Relaxed structures from a DFT study of the etch step (*Ge)SiCl3 + HCl(g) → *GeH + SiCl4(g) (HCl breaking the last Si-Ge back bond; once the site has reacted with 2 HCl) on Si0.5Ge0.5(100)-(2×1), with one Cl on each dimer atom

They can include metastable forms, forms that only their symmetry keeps from distorting, and reference structures, such as a clean host or a free molecule. Many lattices were held, and may come from another functional. Learned potentials proposed many of the starting structures, and made any amorphous part.

A slab (10 Cl, 28 Ge, 18 H and 28 Si atoms), relaxed in r2SCAN+rVV10 with the first 32 atoms held:
84
Lattice="11.0667 0 0 0 11.0667 0 0 0 25" pbc="T T F"
H 3.596 0.844 6.008
H 9.13 0.837 6.005
H 4.705 1.918 6.013
H 10.255 1.961 6.027
H 0.814 3.578 6.035
H 6.37 3.603 6.013
H 1.926 4.693 6.019
H 7.489 4.716 6.039
H 9.122 6.337 6.039
H 3.593 6.367 6
H 4.722 7.495 6.027
H 10.248 7.492 6.04
H 0.82 9.111 6.042
H 6.348 9.117 6.04
H 1.931 10.231 6.012
H 7.464 10.232 6.009
Ge 2.767 0 6.954
Ge 8.3 0 6.954
Si 0 2.767 6.954
Ge 5.533 2.767 6.954
Ge 2.767 5.533 6.954
Si 8.3 5.533 6.954
Si 0 8.3 6.954
Si 5.533 8.3 6.954
Si 1.383 1.383 8.337
Ge 6.917 1.383 8.337
Si 4.15 4.15 8.337
Ge 9.683 4.15 8.337
Si 1.383 6.917 8.337
Si 6.917 6.917 8.337
Ge 4.15 9.683 8.337
Ge 9.683 9.683 8.337
Si 2.726 2.823 9.665
Si 0.063 5.515 9.705
Ge 5.511 5.547 9.71
Ge 2.736 8.282 9.75
Si 8.273 8.299 9.686
Si 5.544 11.055 9.714
Ge 8.324 2.749 9.779
Ge 0.026 11.065 9.77
Ge 4.107 1.402 10.986
Si 6.9 4.174 11.04
Ge 9.683 6.897 11.007
Si 1.395 4.152 11.14
Ge 6.906 9.661 11.147
Si 9.733 1.383 11.166
Ge 4.129 6.918 11.22
Si 1.392 9.647 11.151
Si 8.237 5.556 12.324
Si 2.776 0.009 12.382
Ge 5.513 2.811 12.385
Si 0.054 2.739 12.49
Ge 11.047 8.237 12.532
Ge 8.359 0.004 12.569
Si 5.508 8.315 12.601
Ge 2.743 5.509 12.696
Ge 9.654 4.203 13.682
Si 1.444 1.332 13.819
Si 6.927 6.863 13.801
Si 4.167 9.838 13.827
Ge 6.894 1.459 13.863
Si 9.759 9.681 13.92
Ge 4.248 4.117 14.047
Ge 1.385 6.972 14.169
H 10.546 5.301 14.269
Si 5.112 0.497 15.099
Ge 3.306 2.144 15.14
Ge 7.861 3.331 15.085
Si 6.157 5.092 15.146
Ge 8.562 8.005 15.113
Ge 2.33 9.056 15.132
Si 0.47 10.678 15.081
H 9.553 6.888 15.487
Si 0.998 6.002 16.363
Cl 0.11 4.193 16.649
Cl 2.932 5.742 16.941
Cl 5.638 0.184 17.04
Cl 10.995 0.156 16.977
Cl 7.798 8.727 16.998
Cl 8.264 2.734 17.129
Cl 6.069 5.6 17.129
Cl 2.999 9.082 17.2
Cl 2.879 2.304 17.257
Cl 0.097 7.313 17.633

A slab (10 Cl, 28 Ge, 18 H and 28 Si atoms), relaxed in r2SCAN+rVV10 with the first 32 atoms held:
84
Lattice="11.0667 0 0 0 11.0667 0 0 0 27.5" pbc="T T F"
H 3.596 0.844 6.008
H 9.13 0.837 6.005
H 4.705 1.918 6.013
H 10.255 1.961 6.027
H 0.814 3.578 6.035
H 6.37 3.603 6.013
H 1.926 4.693 6.019
H 7.489 4.716 6.039
H 9.122 6.337 6.039
H 3.593 6.367 6
H 4.722 7.495 6.027
H 10.248 7.492 6.04
H 0.82 9.111 6.042
H 6.348 9.117 6.04
H 1.931 10.231 6.012
H 7.464 10.232 6.009
Ge 2.767 0 6.954
Ge 8.3 0 6.954
Si 0 2.767 6.954
Ge 5.533 2.767 6.954
Ge 2.767 5.533 6.954
Si 8.3 5.533 6.954
Si 0 8.3 6.954
Si 5.533 8.3 6.954
Si 1.383 1.383 8.337
Ge 6.917 1.383 8.337
Si 4.15 4.15 8.337
Ge 9.683 4.15 8.337
Si 1.383 6.917 8.337
Si 6.917 6.917 8.337
Ge 4.15 9.683 8.337
Ge 9.683 9.683 8.337
Si 2.724 2.824 9.663
Si 0.063 5.515 9.705
Ge 5.513 5.545 9.708
Ge 2.738 8.281 9.749
Si 8.274 8.297 9.685
Si 5.544 11.055 9.712
Ge 8.325 2.748 9.777
Ge 0.026 11.063 9.767
Ge 4.104 1.401 10.98
Si 6.902 4.173 11.038
Ge 9.682 6.896 11.009
Si 1.394 4.152 11.139
Si 1.391 9.646 11.148
Ge 6.906 9.657 11.144
Si 9.732 1.379 11.163
Ge 4.133 6.918 11.218
Si 8.236 5.556 12.327
Si 2.773 0.009 12.376
Ge 5.508 2.813 12.376
Si 0.056 2.733 12.485
Ge 11.046 8.239 12.531
Ge 8.355 0.002 12.565
Si 5.51 8.312 12.601
Ge 2.737 5.515 12.694
Ge 9.657 4.195 13.681
Si 1.444 1.33 13.817
Si 6.929 6.862 13.807
Si 4.166 9.838 13.818
Ge 6.888 1.461 13.852
Si 9.758 9.684 13.919
Ge 4.245 4.12 14.038
Ge 1.379 6.975 14.172
H 10.558 5.288 14.281
Si 5.11 0.498 15.09
Ge 3.306 2.146 15.132
Ge 7.858 3.323 15.08
Si 6.155 5.085 15.144
Ge 8.568 8.004 15.117
Ge 2.329 9.061 15.126
Si 0.468 10.68 15.084
H 9.565 6.886 15.48
Si 0.988 6.031 16.375
Cl 0.068 4.246 16.704
Cl 2.923 5.752 16.94
Cl 10.996 0.148 16.984
Cl 5.651 0.178 17.026
Cl 7.811 8.715 17.009
Cl 8.258 2.707 17.119
Cl 6.058 5.583 17.128
Cl 2.87 2.316 17.247
Cl 3.017 9.099 17.189
Cl 0.117 7.383 17.624

A slab (11 Cl, 28 Ge, 19 H and 28 Si atoms), relaxed in r2SCAN+rVV10 with the first 32 atoms held:
86
Lattice="11.0667 0 0 0 11.0667 0 0 0 27.5" pbc="T T F"
H 3.596 0.844 6.008
H 9.13 0.837 6.005
H 4.705 1.918 6.013
H 10.255 1.961 6.027
H 0.814 3.578 6.035
H 6.37 3.603 6.013
H 1.926 4.693 6.019
H 7.489 4.716 6.039
H 9.122 6.337 6.039
H 3.593 6.367 6
H 4.722 7.495 6.027
H 10.248 7.492 6.04
H 0.82 9.111 6.042
H 6.348 9.117 6.04
H 1.931 10.231 6.012
H 7.464 10.232 6.009
Ge 2.767 0 6.954
Ge 8.3 0 6.954
Si 0 2.767 6.954
Ge 5.533 2.767 6.954
Ge 2.767 5.533 6.954
Si 8.3 5.533 6.954
Si 0 8.3 6.954
Si 5.533 8.3 6.954
Si 1.383 1.383 8.337
Ge 6.917 1.383 8.337
Si 4.15 4.15 8.337
Ge 9.683 4.15 8.337
Si 1.383 6.917 8.337
Si 6.917 6.917 8.337
Ge 4.15 9.683 8.337
Ge 9.683 9.683 8.337
Si 2.723 2.825 9.663
Si 0.062 5.514 9.705
Ge 5.512 5.545 9.711
Ge 2.738 8.282 9.748
Si 8.271 8.299 9.684
Si 5.543 11.056 9.713
Ge 8.324 2.748 9.776
Ge 0.026 11.064 9.768
Ge 4.102 1.402 10.981
Si 6.898 4.17 11.039
Ge 9.679 6.896 11.005
Si 1.393 4.151 11.14
Si 1.391 9.645 11.148
Ge 6.904 9.658 11.145
Si 9.73 1.379 11.164
Ge 4.13 6.919 11.219
Si 8.232 5.553 12.322
Si 2.774 0.008 12.377
Ge 5.509 2.807 12.381
Si 0.053 2.733 12.487
Ge 11.049 8.234 12.524
Ge 8.355 0 12.568
Si 5.51 8.311 12.602
Ge 2.736 5.514 12.693
Ge 9.649 4.195 13.68
Si 1.437 1.323 13.815
Si 6.927 6.857 13.803
Si 4.168 9.839 13.821
Ge 6.89 1.46 13.862
Si 9.761 9.673 13.913
Ge 4.244 4.121 14.039
Ge 1.379 6.973 14.169
H 10.55 5.297 14.266
Si 5.107 0.5 15.097
Ge 3.296 2.146 15.126
Ge 7.857 3.325 15.091
Si 6.152 5.088 15.15
Ge 8.564 8.001 15.112
Ge 2.338 9.051 15.127
Si 0.471 10.665 15.079
H 9.546 6.881 15.504
Si 0.975 6.046 16.378
Cl 0.02 4.28 16.707
Cl 2.905 5.731 16.939
Cl 10.991 0.144 16.974
Cl 5.625 0.205 17.042
Cl 7.779 8.748 16.977
Cl 8.261 2.711 17.125
Cl 6.049 5.6 17.13
Cl 3.036 9.078 17.185
Cl 2.864 2.324 17.256
Cl 0.124 7.409 17.626
H 0.834 2.232 18.854
Cl 0.022 2.34 19.842

A slab (11 Cl, 28 Ge, 19 H and 28 Si atoms), relaxed in r2SCAN+rVV10 with the first 32 atoms held:
86
Lattice="11.0667 0 0 0 11.0667 0 0 0 27.5" pbc="T T F"
H 3.596 0.844 6.008
H 9.13 0.837 6.005
H 4.705 1.918 6.013
H 10.255 1.961 6.027
H 0.814 3.578 6.035
H 6.37 3.603 6.013
H 1.926 4.693 6.019
H 7.489 4.716 6.039
H 9.122 6.337 6.039
H 3.593 6.367 6
H 4.722 7.495 6.027
H 10.248 7.492 6.04
H 0.82 9.111 6.042
H 6.348 9.117 6.04
H 1.931 10.231 6.012
H 7.464 10.232 6.009
Ge 2.767 0 6.954
Ge 8.3 0 6.954
Si 0 2.767 6.954
Ge 5.533 2.767 6.954
Ge 2.767 5.533 6.954
Si 8.3 5.533 6.954
Si 0 8.3 6.954
Si 5.533 8.3 6.954
Si 1.383 1.383 8.337
Ge 6.917 1.383 8.337
Si 4.15 4.15 8.337
Ge 9.683 4.15 8.337
Si 1.383 6.917 8.337
Si 6.917 6.917 8.337
Ge 4.15 9.683 8.337
Ge 9.683 9.683 8.337
Si 2.72 2.808 9.665
Si 0.06 5.506 9.698
Ge 5.538 5.535 9.731
Ge 2.747 8.289 9.738
Si 8.273 8.293 9.692
Si 5.546 11.046 9.71
Ge -0.001 0.031 9.76
Ge 8.32 2.754 9.775
Ge 4.121 1.393 10.985
Ge 9.702 6.903 11.011
Si 1.376 4.13 11.122
Si 6.956 4.177 11.089
Si 1.388 9.691 11.086
Si 9.683 1.385 11.188
Ge 4.141 6.926 11.205
Ge 6.903 9.658 11.152
Ge 5.542 2.775 12.386
Si 8.321 5.554 12.401
Si 2.768 11.059 12.377
Si 0.001 2.74 12.505
Ge 0.035 8.294 12.471
Ge 8.296 0.01 12.618
Ge 2.656 5.58 12.601
Si 5.528 8.306 12.618
Si 1.378 1.294 13.781
Ge 9.592 4.102 13.838
Si 6.949 6.833 13.825
Ge 4.185 4.157 13.866
Si 9.735 9.653 13.882
Si 4.115 9.767 13.874
Ge 6.756 1.367 13.992
Ge 1.04 6.678 14.149
Ge 2.103 8.77 14.654
H 10.425 4.934 14.837
Ge 3.174 2.273 15.018
Si 0.472 10.586 15.039
Ge 7.705 3.279 15.141
Si 6.015 5.08 15.106
Si 4.861 0.507 15.186
Ge 8.499 8.067 15.16
H 9.387 7.15 16.019
Cl 7.302 9.219 16.57
Cl 2.57 2.94 17.022
Cl 5.581 5.642 17.034
Cl 0.155 10.982 17.033
Cl 5.028 0.274 17.219
Cl 8.357 2.896 17.177
Cl 3.023 8.332 17.507
Cl 0.482 6.19 17.75
H 0.724 2.516 18.563
Si 1.872 7.213 18.793
Cl 0.099 2.594 19.684
Cl 3.087 5.926 19.748
Cl 0.985 8.48 20.077

A slab (11 Cl, 28 Ge, 19 H and 28 Si atoms), relaxed in r2SCAN+rVV10 with the first 32 atoms held:
86
Lattice="11.0667 0 0 0 11.0667 0 0 0 27.5" pbc="T T F"
H 3.596 0.844 6.008
H 9.13 0.837 6.005
H 4.705 1.918 6.013
H 10.255 1.961 6.027
H 0.814 3.578 6.035
H 6.37 3.603 6.013
H 1.926 4.693 6.019
H 7.489 4.716 6.039
H 9.122 6.337 6.039
H 3.593 6.367 6
H 4.722 7.495 6.027
H 10.248 7.492 6.04
H 0.82 9.111 6.042
H 6.348 9.117 6.04
H 1.931 10.231 6.012
H 7.464 10.232 6.009
Ge 2.767 0 6.954
Ge 8.3 0 6.954
Si 0 2.767 6.954
Ge 5.533 2.767 6.954
Ge 2.767 5.533 6.954
Si 8.3 5.533 6.954
Si 0 8.3 6.954
Si 5.533 8.3 6.954
Si 1.383 1.383 8.337
Ge 6.917 1.383 8.337
Si 4.15 4.15 8.337
Ge 9.683 4.15 8.337
Si 1.383 6.917 8.337
Si 6.917 6.917 8.337
Ge 4.15 9.683 8.337
Ge 9.683 9.683 8.337
Si 2.717 2.812 9.667
Si 0.058 5.51 9.697
Ge 5.537 5.536 9.729
Ge 2.747 8.286 9.738
Si 8.273 8.293 9.694
Si 5.547 11.046 9.706
Ge 0.003 0.025 9.763
Ge 8.32 2.754 9.775
Ge 4.12 1.391 10.977
Ge 9.695 6.894 11.014
Si 1.374 4.141 11.124
Si 6.949 4.175 11.085
Si 1.385 9.675 11.094
Si 9.689 1.387 11.184
Ge 4.144 6.926 11.207
Ge 6.902 9.661 11.151
Ge 5.534 2.775 12.378
Si 8.309 5.549 12.403
Si 2.768 11.055 12.365
Si 0 2.751 12.5
Ge 0.023 8.28 12.487
Ge 8.299 0.015 12.61
Ge 2.665 5.578 12.61
Si 5.53 8.306 12.62
Si 1.396 1.313 13.755
Ge 9.597 4.114 13.844
Si 6.956 6.843 13.834
Ge 4.188 4.15 13.872
Si 9.728 9.659 13.882
Si 4.125 9.781 13.867
Ge 6.77 1.385 13.977
Ge 1.089 6.709 14.174
Ge 2.103 8.834 14.676
H 10.445 4.99 14.786
Ge 3.181 2.267 15.033
Si 0.45 10.641 15.015
Si 6.01 5.093 15.106
Si 4.882 0.515 15.171
Ge 7.707 3.293 15.151
Ge 8.523 8.06 15.176
H 9.44 7.123 15.983
H 0.621 5.827 16.611
Cl 7.379 9.179 16.649
Cl 0.077 0.071 16.969
Cl 2.557 2.849 17.032
Cl 5.529 5.682 17.015
Cl 5.065 0.243 17.194
Cl 8.243 2.839 17.203
Cl 2.75 8.281 17.587
Cl 0.031 5.432 17.692
Si 2.022 8.862 19.422
Cl 0.027 8.629 19.481
Cl 2.519 10.785 19.743
Cl 2.908 7.669 20.783

A slab (11 Cl, 28 Ge, 19 H and 28 Si atoms), relaxed in r2SCAN+rVV10 with the first 32 atoms held:
86
Lattice="11.0667 0 0 0 11.0667 0 0 0 27.5" pbc="T T F"
H 3.596 0.844 6.008
H 9.13 0.837 6.005
H 4.705 1.918 6.013
H 10.255 1.961 6.027
H 0.814 3.578 6.035
H 6.37 3.603 6.013
H 1.926 4.693 6.019
H 7.489 4.716 6.039
H 9.122 6.337 6.039
H 3.593 6.367 6
H 4.722 7.495 6.027
H 10.248 7.492 6.04
H 0.82 9.111 6.042
H 6.348 9.117 6.04
H 1.931 10.231 6.012
H 7.464 10.232 6.009
Ge 2.767 0 6.954
Ge 8.3 0 6.954
Si 0 2.767 6.954
Ge 5.533 2.767 6.954
Ge 2.767 5.533 6.954
Si 8.3 5.533 6.954
Si 0 8.3 6.954
Si 5.533 8.3 6.954
Si 1.383 1.383 8.337
Ge 6.917 1.383 8.337
Si 4.15 4.15 8.337
Ge 9.683 4.15 8.337
Si 1.383 6.917 8.337
Si 6.917 6.917 8.337
Ge 4.15 9.683 8.337
Ge 9.683 9.683 8.337
Si 2.722 2.809 9.668
Si 0.051 5.514 9.695
Ge 5.547 5.531 9.727
Ge 2.748 8.287 9.736
Si 8.255 8.302 9.687
Si 5.548 11.046 9.713
Ge 0.006 0.029 9.762
Ge 8.324 2.751 9.779
Ge 4.112 1.381 10.987
Ge 9.663 6.894 10.99
Si 1.36 4.13 11.119
Si 6.952 4.169 11.09
Si 1.393 9.683 11.091
Si 9.697 1.387 11.192
Ge 4.171 6.942 11.196
Ge 6.904 9.668 11.171
Ge 5.546 2.759 12.38
Si 8.305 5.553 12.406
Ge 11.039 8.292 12.409
Si 2.775 11.048 12.385
Si 0.011 2.74 12.521
Ge 8.327 0.01 12.631
Ge 2.739 5.52 12.562
Si 5.529 8.32 12.648
Si 1.407 1.298 13.783
Ge 9.609 4.127 13.839
Si 6.961 6.85 13.845
Ge 4.219 4.13 13.892
Ge 1.392 7.022 13.92
Si 9.777 9.649 13.899
Si 4.127 9.81 13.89
Ge 6.8 1.396 13.989
H 10.432 4.965 14.83
H 0.555 6.251 14.942
Ge 3.197 2.259 15.049
Si 6.023 5.101 15.123
Ge 2.281 8.931 15.113
Si 0.484 10.631 15.083
Si 4.926 0.529 15.187
Ge 7.729 3.31 15.154
Ge 8.537 8.064 15.178
H 9.445 7.123 15.994
Cl 7.377 9.193 16.624
Cl 11.034 0.123 16.984
Cl 2.546 2.849 17.035
Cl 5.474 5.654 17.016
Cl 5.116 0.296 17.211
Cl 8.311 2.873 17.196
Cl 2.785 8.399 17.155
Cl 0.227 5.456 17.826
Cl 8.293 6.207 18.971
Si 10.275 6.411 19.295
Cl 10.748 8.372 19.274
Cl 10.771 5.594 21.072

A slab (11 Cl, 28 Ge, 19 H and 28 Si atoms), relaxed in r2SCAN+rVV10 with the first 32 atoms held:
86
Lattice="11.0667 0 0 0 11.0667 0 0 0 27.5" pbc="T T F"
H 3.596 0.844 6.008
H 9.13 0.837 6.005
H 4.705 1.918 6.013
H 10.255 1.961 6.027
H 0.814 3.578 6.035
H 6.37 3.603 6.013
H 1.926 4.693 6.019
H 7.489 4.716 6.039
H 9.122 6.337 6.039
H 3.593 6.367 6
H 4.722 7.495 6.027
H 10.248 7.492 6.04
H 0.82 9.111 6.042
H 6.348 9.117 6.04
H 1.931 10.231 6.012
H 7.464 10.232 6.009
Ge 2.767 0 6.954
Ge 8.3 0 6.954
Si 0 2.767 6.954
Ge 5.533 2.767 6.954
Ge 2.767 5.533 6.954
Si 8.3 5.533 6.954
Si 0 8.3 6.954
Si 5.533 8.3 6.954
Si 1.383 1.383 8.337
Ge 6.917 1.383 8.337
Si 4.15 4.15 8.337
Ge 9.683 4.15 8.337
Si 1.383 6.917 8.337
Si 6.917 6.917 8.337
Ge 4.15 9.683 8.337
Ge 9.683 9.683 8.337
Si 2.724 2.824 9.663
Si 0.063 5.514 9.705
Ge 5.513 5.546 9.711
Ge 2.736 8.282 9.749
Si 8.275 8.296 9.685
Si 5.545 11.053 9.712
Ge 8.323 2.749 9.777
Ge 0.025 11.063 9.767
Ge 4.105 1.4 10.978
Si 6.902 4.173 11.04
Ge 9.683 6.896 11.009
Si 1.393 4.149 11.138
Si 1.39 9.646 11.149
Ge 6.907 9.655 11.144
Si 9.73 1.378 11.162
Ge 4.128 6.918 11.219
Si 8.238 5.554 12.328
Si 2.776 0.008 12.375
Ge 5.508 2.811 12.375
Si 0.054 2.73 12.483
Ge 11.046 8.239 12.533
Ge 8.354 0.001 12.567
Si 5.509 8.312 12.601
Ge 2.733 5.513 12.693
Ge 9.656 4.192 13.683
Si 1.443 1.327 13.812
Si 6.924 6.855 13.805
Si 4.167 9.838 13.82
Ge 6.885 1.459 13.854
Si 9.76 9.686 13.923
Ge 4.244 4.119 14.034
Ge 1.376 6.971 14.175
H 10.565 5.28 14.283
Si 5.104 0.501 15.095
Ge 3.298 2.149 15.129
Ge 7.858 3.319 15.084
Si 6.152 5.08 15.147
Ge 8.563 8.002 15.106
Ge 2.335 9.054 15.127
Si 0.476 10.677 15.086
H 9.551 6.89 15.504
Si 0.976 6.051 16.388
Cl 0.025 4.289 16.741
Cl 2.909 5.751 16.946
Cl 5.637 0.208 17.039
Cl 11.006 0.153 16.985
Cl 7.748 8.696 16.995
Cl 8.256 2.689 17.115
Cl 6.046 5.57 17.132
Cl 2.845 2.327 17.238
Cl 3.04 9.094 17.182
Cl 0.126 7.435 17.617
H 8.44 10.596 18.497
Cl 8.511 0.097 19.646

A slab (11 Cl, 28 Ge, 19 H and 28 Si atoms), relaxed in r2SCAN+rVV10 with the first 32 atoms held:
86
Lattice="11.0667 0 0 0 11.0667 0 0 0 27.5" pbc="T T F"
H 3.596 0.844 6.008
H 9.13 0.837 6.005
H 4.705 1.918 6.013
H 10.255 1.961 6.027
H 0.814 3.578 6.035
H 6.37 3.603 6.013
H 1.926 4.693 6.019
H 7.489 4.716 6.039
H 9.122 6.337 6.039
H 3.593 6.367 6
H 4.722 7.495 6.027
H 10.248 7.492 6.04
H 0.82 9.111 6.042
H 6.348 9.117 6.04
H 1.931 10.231 6.012
H 7.464 10.232 6.009
Ge 2.767 0 6.954
Ge 8.3 0 6.954
Si 0 2.767 6.954
Ge 5.533 2.767 6.954
Ge 2.767 5.533 6.954
Si 8.3 5.533 6.954
Si 0 8.3 6.954
Si 5.533 8.3 6.954
Si 1.383 1.383 8.337
Ge 6.917 1.383 8.337
Si 4.15 4.15 8.337
Ge 9.683 4.15 8.337
Si 1.383 6.917 8.337
Si 6.917 6.917 8.337
Ge 4.15 9.683 8.337
Ge 9.683 9.683 8.337
Si 2.725 2.823 9.664
Si 0.063 5.514 9.705
Ge 5.512 5.545 9.708
Si 8.273 8.298 9.685
Si 5.544 11.054 9.713
Ge 8.324 2.749 9.778
Ge 2.738 8.282 9.75
Ge 0.025 11.063 9.767
Ge 4.103 1.399 10.983
Si 6.897 4.172 11.037
Ge 9.681 6.895 11.007
Si 1.395 4.151 11.139
Ge 6.905 9.658 11.145
Si 9.734 1.381 11.164
Ge 4.133 6.917 11.218
Si 1.39 9.646 11.15
Si 8.229 5.557 12.32
Si 2.772 0.009 12.382
Ge 5.509 2.809 12.38
Si 0.056 2.736 12.488
Ge 11.045 8.235 12.529
Ge 8.356 0.003 12.563
Si 5.509 8.311 12.602
Ge 2.739 5.513 12.693
Ge 9.649 4.199 13.674
Si 1.44 1.33 13.823
Si 6.927 6.86 13.807
Si 4.163 9.833 13.823
Ge 6.893 1.46 13.857
Si 9.755 9.68 13.914
Ge 4.247 4.12 14.042
Ge 1.381 6.972 14.169
H 10.542 5.308 14.258
Si 5.115 0.489 15.09
Ge 3.311 2.141 15.132
Ge 7.861 3.324 15.087
Si 6.157 5.085 15.149
Ge 8.568 8.003 15.115
Ge 2.326 9.055 15.131
Si 0.464 10.673 15.079
H 9.57 6.889 15.469
Si 1.003 5.991 16.358
Cl 0.13 4.167 16.607
Cl 2.937 5.743 16.935
Cl 10.988 0.138 16.979
Cl 5.653 0.159 17.023
Cl 7.822 8.708 17.011
Cl 8.287 2.725 17.121
Cl 6.068 5.588 17.132
Cl 2.978 9.091 17.203
Cl 2.934 2.309 17.273
Cl 0.089 7.276 17.64
H 0.936 2.247 18.821
Cl 0.126 2.343 19.812

A slab (7 Cl, 28 Ge, 19 H and 27 Si atoms), relaxed in r2SCAN+rVV10 with the first 32 atoms held:
81
Lattice="11.0667 0 0 0 11.0667 0 0 0 27.5" pbc="T T F"
H 3.596 0.844 6.008
H 9.13 0.837 6.005
H 4.705 1.918 6.013
H 10.255 1.961 6.027
H 0.814 3.578 6.035
H 6.37 3.603 6.013
H 1.926 4.693 6.019
H 7.489 4.716 6.039
H 9.122 6.337 6.039
H 3.593 6.367 6
H 4.722 7.495 6.027
H 10.248 7.492 6.04
H 0.82 9.111 6.042
H 6.348 9.117 6.04
H 1.931 10.231 6.012
H 7.464 10.232 6.009
Ge 2.767 0 6.954
Ge 8.3 0 6.954
Si 0 2.767 6.954
Ge 5.533 2.767 6.954
Ge 2.767 5.533 6.954
Si 8.3 5.533 6.954
Si 0 8.3 6.954
Si 5.533 8.3 6.954
Si 1.383 1.383 8.337
Ge 6.917 1.383 8.337
Si 4.15 4.15 8.337
Ge 9.683 4.15 8.337
Si 1.383 6.917 8.337
Si 6.917 6.917 8.337
Ge 4.15 9.683 8.337
Ge 9.683 9.683 8.337
Si 2.723 2.808 9.668
Si 0.052 5.513 9.693
Ge 5.545 5.531 9.727
Ge 2.746 8.288 9.736
Si 8.254 8.304 9.685
Si 5.545 11.05 9.715
Ge 0.006 0.027 9.764
Ge 8.323 2.75 9.778
Ge 4.11 1.385 10.995
Ge 9.664 6.896 10.982
Si 1.362 4.128 11.118
Si 6.949 4.167 11.09
Si 1.394 9.683 11.095
Si 9.695 1.386 11.191
Ge 4.168 6.943 11.196
Ge 6.902 9.669 11.168
Ge 5.543 2.765 12.39
Si 8.304 5.555 12.394
Ge 11.035 8.287 12.408
Si 2.773 11.049 12.392
Si 0.011 2.738 12.517
Ge 8.324 0.009 12.631
Ge 2.739 5.517 12.564
Si 5.525 8.324 12.645
Si 1.402 1.299 13.79
Ge 9.61 4.13 13.826
Si 6.959 6.849 13.832
Ge 4.218 4.136 13.91
Ge 1.392 7.021 13.918
Si 9.776 9.649 13.896
Si 4.131 9.815 13.896
Ge 6.801 1.396 13.994
H 10.435 4.967 14.815
H 0.574 6.252 14.958
Ge 3.191 2.263 15.057
Ge 7.736 3.313 15.145
Si 6.037 5.107 15.126
Ge 2.283 8.929 15.108
Si 0.482 10.626 15.086
Si 4.925 0.535 15.196
Ge 8.524 8.069 15.168
H 9.419 7.13 16
Cl 7.346 9.206 16.595
Cl 11.033 0.068 17
Cl 2.524 2.856 17.036
Cl 5.584 5.675 17.039
Cl 5.11 0.3 17.22
Cl 8.341 2.919 17.189
Cl 2.742 8.374 17.154
